Relaxed structures from a DFT study of SiH4 adsorbed on Co/Si-terminated CoSi(100) precovered with 8.5 Cl per nm²

They can include metastable forms and reference structures, such as a clean host or a free molecule. Learned potentials proposed many of the starting structures, and made any amorphous part.

A slab (Cl10Co48H4Si49), relaxed in rev-vdW-DF2 with the first 48 atoms held:
111
Lattice="12.4992 0 0 -3.1248 9.3744 0 0 0 27.5" pbc="T T F"
Co 0 2.219 6
Co 6.25 2.219 6
Co 3.125 5.344 6
Co 9.374 5.344 6
Co 0 8.469 6
Co 6.25 8.469 6
Si 0.983 0 6.055
Si 7.232 0 6.055
Si 4.107 3.125 6.055
Si 10.357 3.125 6.055
Si 0.983 6.25 6.055
Si 7.232 6.25 6.055
Si 4.687 0.58 6.874
Si 10.937 0.58 6.874
Co 2.468 1.562 6.929
Co 8.718 1.562 6.929
Si 1.562 3.704 6.874
Si 7.812 3.704 6.874
Co -0.657 4.687 6.929
Co 5.593 4.687 6.929
Si -1.562 6.829 6.874
Si 4.687 6.829 6.874
Co 2.468 7.812 6.929
Co 8.718 7.812 6.929
Co 4.687 2.468 8.21
Co 10.937 2.468 8.21
Co 1.562 5.593 8.21
Co 7.812 5.593 8.21
Co -1.562 8.718 8.21
Co 4.687 8.718 8.21
Si 0.58 1.562 8.264
Si 6.829 1.562 8.264
Si 3.704 4.687 8.264
Si 9.954 4.687 8.264
Si 0.58 7.812 8.264
Si 6.829 7.812 8.264
Co 5.344 0 9.138
Co 11.594 0 9.138
Si 3.125 0.983 9.084
Si 9.374 0.983 9.084
Co 2.219 3.125 9.138
Co 8.469 3.125 9.138
Si 0 4.107 9.084
Si 6.25 4.107 9.084
Co -0.906 6.25 9.138
Co 5.344 6.25 9.138
Si 3.125 7.232 9.084
Si 9.374 7.232 9.084
Co 0.005 2.207 10.41
Co 6.255 2.207 10.41
Co 3.148 5.361 10.404
Co 9.398 5.361 10.404
Co -0.001 8.463 10.439
Co 6.249 8.463 10.439
Si 4.106 3.098 10.473
Si 10.356 3.098 10.473
Si 0.989 6.261 10.469
Si 7.239 6.26 10.469
Si -2.142 9.351 10.536
Si 4.107 9.351 10.537
Co 2.481 1.534 11.311
Co 8.731 1.533 11.311
Si 1.584 3.667 11.287
Si 7.834 3.666 11.287
Co -0.642 4.627 11.3
Co 5.608 4.627 11.299
Si -1.53 6.792 11.327
Si 4.72 6.793 11.327
Si 4.636 0.552 11.367
Si 10.886 0.551 11.368
Co 2.509 7.794 11.36
Co 8.758 7.794 11.359
Co 1.577 5.58 12.52
Co 7.827 5.579 12.519
Co 4.752 2.493 12.587
Co 11.001 2.492 12.588
Si 0.631 1.538 12.726
Si 6.881 1.538 12.727
Si 3.688 4.701 12.715
Si 9.938 4.699 12.715
Co -1.601 8.602 12.725
Co 4.649 8.602 12.728
Si 0.622 7.748 12.773
Si 6.871 7.748 12.772
Co 2.25 3.078 13.433
Co 8.5 3.076 13.433
Co -0.881 6.11 13.409
Co 5.369 6.109 13.409
Co 2.228 9.308 13.435
Co 8.478 9.308 13.436
Si 0.135 3.996 13.512
Si 6.385 3.995 13.511
Si 3.143 7.061 13.675
Si 9.393 7.06 13.673
Si 3.663 1.457 14.29
Si 9.911 1.452 14.291
Cl -0.935 9.262 14.865
Cl 5.319 9.256 14.876
Cl -0.528 4.893 15.415
Cl 5.72 4.892 15.414
Cl 5.195 0.668 15.661
Cl 11.444 0.67 15.667
Cl 2.696 2.947 15.691
Cl 8.947 2.948 15.69
Cl 2.744 6.736 15.725
Cl 8.987 6.729 15.719
H -0.239 7.373 17.564
H 3.058 0.363 18.109
H -2.234 8.64 18.154
Si -0.779 8.465 18.422
H -0.573 8.124 19.858

A slab (Cl10Co48H4Si49), relaxed in rev-vdW-DF2 with the first 48 atoms held:
111
Lattice="12.4992 0 0 -3.1248 9.3744 0 0 0 27.5" pbc="T T F"
Co 0 2.219 6
Co 6.25 2.219 6
Co 3.125 5.344 6
Co 9.374 5.344 6
Co 0 8.469 6
Co 6.25 8.469 6
Si 0.983 0 6.055
Si 7.232 0 6.055
Si 4.107 3.125 6.055
Si 10.357 3.125 6.055
Si 0.983 6.25 6.055
Si 7.232 6.25 6.055
Si 4.687 0.58 6.874
Si 10.937 0.58 6.874
Co 2.468 1.562 6.929
Co 8.718 1.562 6.929
Si 1.562 3.704 6.874
Si 7.812 3.704 6.874
Co -0.657 4.687 6.929
Co 5.593 4.687 6.929
Si -1.562 6.829 6.874
Si 4.687 6.829 6.874
Co 2.468 7.812 6.929
Co 8.718 7.812 6.929
Co 4.687 2.468 8.21
Co 10.937 2.468 8.21
Co 1.562 5.593 8.21
Co 7.812 5.593 8.21
Co -1.562 8.718 8.21
Co 4.687 8.718 8.21
Si 0.58 1.562 8.264
Si 6.829 1.562 8.264
Si 3.704 4.687 8.264
Si 9.954 4.687 8.264
Si 0.58 7.812 8.264
Si 6.829 7.812 8.264
Co 5.344 0 9.138
Co 11.594 0 9.138
Si 3.125 0.983 9.084
Si 9.374 0.983 9.084
Co 2.219 3.125 9.138
Co 8.469 3.125 9.138
Si 0 4.107 9.084
Si 6.25 4.107 9.084
Co -0.906 6.25 9.138
Co 5.344 6.25 9.138
Si 3.125 7.232 9.084
Si 9.374 7.232 9.084
Co 0.004 2.223 10.405
Co 6.261 2.208 10.403
Co 3.136 5.361 10.409
Co 9.413 5.361 10.41
Co -0.002 8.461 10.44
Co 6.248 8.459 10.434
Si 4.103 3.097 10.47
Si 10.357 3.112 10.479
Si 0.983 6.255 10.489
Si 7.244 6.252 10.462
Si 4.106 9.348 10.528
Si -2.144 9.359 10.531
Co 2.48 1.533 11.309
Co 8.731 1.53 11.302
Si 1.572 3.677 11.3
Si 7.849 3.661 11.286
Co -0.646 4.642 11.339
Co 5.614 4.62 11.293
Si -1.526 6.794 11.339
Si 4.721 6.787 11.317
Co 8.758 7.786 11.349
Si 4.635 0.543 11.365
Si 10.886 0.549 11.352
Co 2.504 7.788 11.356
Co 7.843 5.565 12.506
Co 4.777 2.484 12.569
Co 10.99 2.471 12.572
Co 1.57 5.583 12.564
Si 6.887 1.526 12.712
Si 0.614 1.586 12.715
Si 3.699 4.713 12.7
Co -1.594 8.624 12.704
Co 4.642 8.592 12.709
Si 9.967 4.681 12.788
Si 0.625 7.757 12.803
Si 6.869 7.752 12.75
Co 8.507 3.049 13.436
Co 2.302 3.09 13.395
Co 5.391 6.101 13.392
Co 2.237 9.29 13.434
Co 8.472 9.303 13.419
Si 6.398 3.983 13.497
Co -0.878 6.132 13.46
Si 9.388 7.07 13.625
Si 0.143 4.011 13.656
Si 3.144 7.056 13.661
Si 9.885 1.386 14.264
Si 3.733 1.478 14.286
Cl 2.143 0.026 14.811
Cl 5.272 9.214 14.846
H -0.725 6.465 15.217
Cl 5.766 4.888 15.398
Cl 8.79 6.644 15.623
Cl 11.35 0.483 15.655
Cl 5.194 0.559 15.668
Cl 8.901 2.876 15.691
Cl 2.92 2.992 15.66
Cl -0.241 3.627 15.715
Cl 2.922 6.734 15.741
Si -0.73 6.489 16.776
H 0.664 6.211 17.196
H -1.129 7.869 17.158
H -1.683 5.496 17.316

A slab (Cl10Co48H4Si49), relaxed in rev-vdW-DF2 with the first 48 atoms held:
111
Lattice="12.4992 0 0 -3.1248 9.3744 0 0 0 27.5" pbc="T T F"
Co 0 2.219 6
Co 6.25 2.219 6
Co 3.125 5.344 6
Co 9.374 5.344 6
Co 0 8.469 6
Co 6.25 8.469 6
Si 0.983 0 6.055
Si 7.232 0 6.055
Si 4.107 3.125 6.055
Si 10.357 3.125 6.055
Si 0.983 6.25 6.055
Si 7.232 6.25 6.055
Si 4.687 0.58 6.874
Si 10.937 0.58 6.874
Co 2.468 1.562 6.929
Co 8.718 1.562 6.929
Si 1.562 3.704 6.874
Si 7.812 3.704 6.874
Co -0.657 4.687 6.929
Co 5.593 4.687 6.929
Si -1.562 6.829 6.874
Si 4.687 6.829 6.874
Co 2.468 7.812 6.929
Co 8.718 7.812 6.929
Co 4.687 2.468 8.21
Co 10.937 2.468 8.21
Co 1.562 5.593 8.21
Co 7.812 5.593 8.21
Co -1.562 8.718 8.21
Co 4.687 8.718 8.21
Si 0.58 1.562 8.264
Si 6.829 1.562 8.264
Si 3.704 4.687 8.264
Si 9.954 4.687 8.264
Si 0.58 7.812 8.264
Si 6.829 7.812 8.264
Co 5.344 0 9.138
Co 11.594 0 9.138
Si 3.125 0.983 9.084
Si 9.374 0.983 9.084
Co 2.219 3.125 9.138
Co 8.469 3.125 9.138
Si 0 4.107 9.084
Si 6.25 4.107 9.084
Co -0.906 6.25 9.138
Co 5.344 6.25 9.138
Si 3.125 7.232 9.084
Si 9.374 7.232 9.084
Co 0.023 2.236 10.404
Co 6.273 2.236 10.404
Co 3.124 5.339 10.439
Co 9.373 5.338 10.439
Co 0.005 8.457 10.409
Co 6.255 8.457 10.41
Si 4.114 3.136 10.469
Si 10.364 3.135 10.469
Si 0.983 6.226 10.536
Si 7.232 6.226 10.537
Si -2.144 9.348 10.473
Si 4.106 9.348 10.473
Si 4.71 0.542 11.286
Si 10.959 0.541 11.287
Co 2.483 1.501 11.3
Co 8.733 1.502 11.3
Si 1.595 3.667 11.327
Si 7.845 3.668 11.327
Co 2.481 7.783 11.31
Co 8.731 7.783 11.311
Co -0.617 4.669 11.359
Co 5.634 4.669 11.36
Si -1.614 6.8 11.367
Si 4.636 6.801 11.368
Co 4.702 2.455 12.52
Co 10.952 2.455 12.521
Co -1.499 8.741 12.587
Co 4.752 8.742 12.588
Si 0.563 1.575 12.716
Si 6.813 1.576 12.715
Co 1.522 5.476 12.724
Co 7.774 5.477 12.729
Si 0.63 7.788 12.725
Si 6.88 7.787 12.728
Si 3.746 4.623 12.773
Si 9.996 4.623 12.773
Co 2.244 2.985 13.41
Co 8.494 2.984 13.409
Co -0.897 6.183 13.436
Co 5.352 6.183 13.436
Co 2.25 9.327 13.431
Co 8.5 9.326 13.433
Si 3.26 0.868 13.509
Si 9.51 0.87 13.511
Si 0.017 3.936 13.674
Si 6.267 3.936 13.675
Si 3.659 7.703 14.287
Si 9.909 7.701 14.29
Cl 2.185 6.135 14.858
Cl 8.442 6.131 14.877
Cl 2.597 1.758 15.411
Cl 8.846 1.767 15.414
Cl -0.371 3.613 15.727
Cl 5.872 3.608 15.726
Cl -1.055 6.921 15.666
Cl 5.186 6.911 15.667
Cl 2.694 9.193 15.689
Cl 8.946 9.197 15.69
H 2.774 4.08 17.399
H 2.512 6.419 18.015
Si 3.025 5.092 18.463
H 4.489 5.191 18.722
H 2.322 4.689 19.713

A slab (Cl10Co48H4Si49), relaxed in rev-vdW-DF2 with the first 48 atoms held:
111
Lattice="12.4992 0 0 -3.1248 9.3744 0 0 0 27.5" pbc="T T F"
Co 0 2.219 6
Co 6.25 2.219 6
Co 3.125 5.344 6
Co 9.374 5.344 6
Co 0 8.469 6
Co 6.25 8.469 6
Si 0.983 0 6.055
Si 7.232 0 6.055
Si 4.107 3.125 6.055
Si 10.357 3.125 6.055
Si 0.983 6.25 6.055
Si 7.232 6.25 6.055
Si 4.687 0.58 6.874
Si 10.937 0.58 6.874
Co 2.468 1.562 6.929
Co 8.718 1.562 6.929
Si 1.562 3.704 6.874
Si 7.812 3.704 6.874
Co -0.657 4.687 6.929
Co 5.593 4.687 6.929
Si -1.562 6.829 6.874
Si 4.687 6.829 6.874
Co 2.468 7.812 6.929
Co 8.718 7.812 6.929
Co 4.687 2.468 8.21
Co 10.937 2.468 8.21
Co 1.562 5.593 8.21
Co 7.812 5.593 8.21
Co -1.562 8.718 8.21
Co 4.687 8.718 8.21
Si 0.58 1.562 8.264
Si 6.829 1.562 8.264
Si 3.704 4.687 8.264
Si 9.954 4.687 8.264
Si 0.58 7.812 8.264
Si 6.829 7.812 8.264
Co 5.344 0 9.138
Co 11.594 0 9.138
Si 3.125 0.983 9.084
Si 9.374 0.983 9.084
Co 2.219 3.125 9.138
Co 8.469 3.125 9.138
Si 0 4.107 9.084
Si 6.25 4.107 9.084
Co -0.906 6.25 9.138
Co 5.344 6.25 9.138
Si 3.125 7.232 9.084
Si 9.374 7.232 9.084
Co 0.004 2.223 10.405
Co 6.261 2.208 10.403
Co 3.136 5.361 10.409
Co 9.413 5.361 10.41
Co -0.002 8.461 10.44
Co 6.248 8.459 10.434
Si 4.103 3.097 10.47
Si 10.357 3.112 10.479
Si 0.983 6.255 10.489
Si 7.244 6.251 10.462
Si 4.106 9.347 10.527
Si -2.145 9.359 10.531
Co 2.48 1.533 11.308
Co 8.731 1.53 11.302
Si 1.572 3.676 11.3
Si 7.849 3.661 11.286
Co -0.646 4.642 11.339
Co 5.614 4.62 11.293
Si -1.525 6.793 11.339
Si 4.721 6.787 11.317
Co 8.758 7.786 11.349
Si 4.635 0.543 11.365
Si 10.886 0.549 11.352
Co 2.504 7.788 11.356
Co 7.842 5.565 12.506
Co 4.776 2.484 12.569
Co 10.989 2.472 12.572
Co 1.57 5.583 12.564
Si 6.887 1.525 12.712
Si 0.613 1.586 12.715
Si 3.699 4.713 12.7
Co -1.595 8.623 12.703
Co 4.642 8.592 12.709
Si 9.966 4.681 12.787
Si 0.624 7.757 12.802
Si 6.869 7.752 12.75
Co 8.507 3.05 13.436
Co 2.302 3.09 13.395
Co 5.391 6.101 13.391
Co 2.236 9.29 13.435
Co 8.472 9.303 13.418
Si 6.398 3.983 13.498
Co -0.877 6.131 13.461
Si 9.389 7.069 13.625
Si 0.143 4.01 13.656
Si 3.145 7.055 13.661
Si 9.885 1.386 14.263
Si 3.731 1.476 14.284
Cl 2.142 0.023 14.81
Cl 5.271 9.214 14.847
H -0.718 6.47 15.209
Cl 5.764 4.888 15.398
Cl 8.79 6.645 15.623
Cl 11.351 0.483 15.655
Cl 5.192 0.556 15.668
Cl 8.901 2.875 15.691
Cl 2.918 2.989 15.66
Cl -0.241 3.628 15.715
Cl 2.921 6.733 15.74
Si -0.722 6.489 16.769
H 0.67 6.204 17.188
H -1.114 7.87 17.155
H -1.682 5.501 17.303
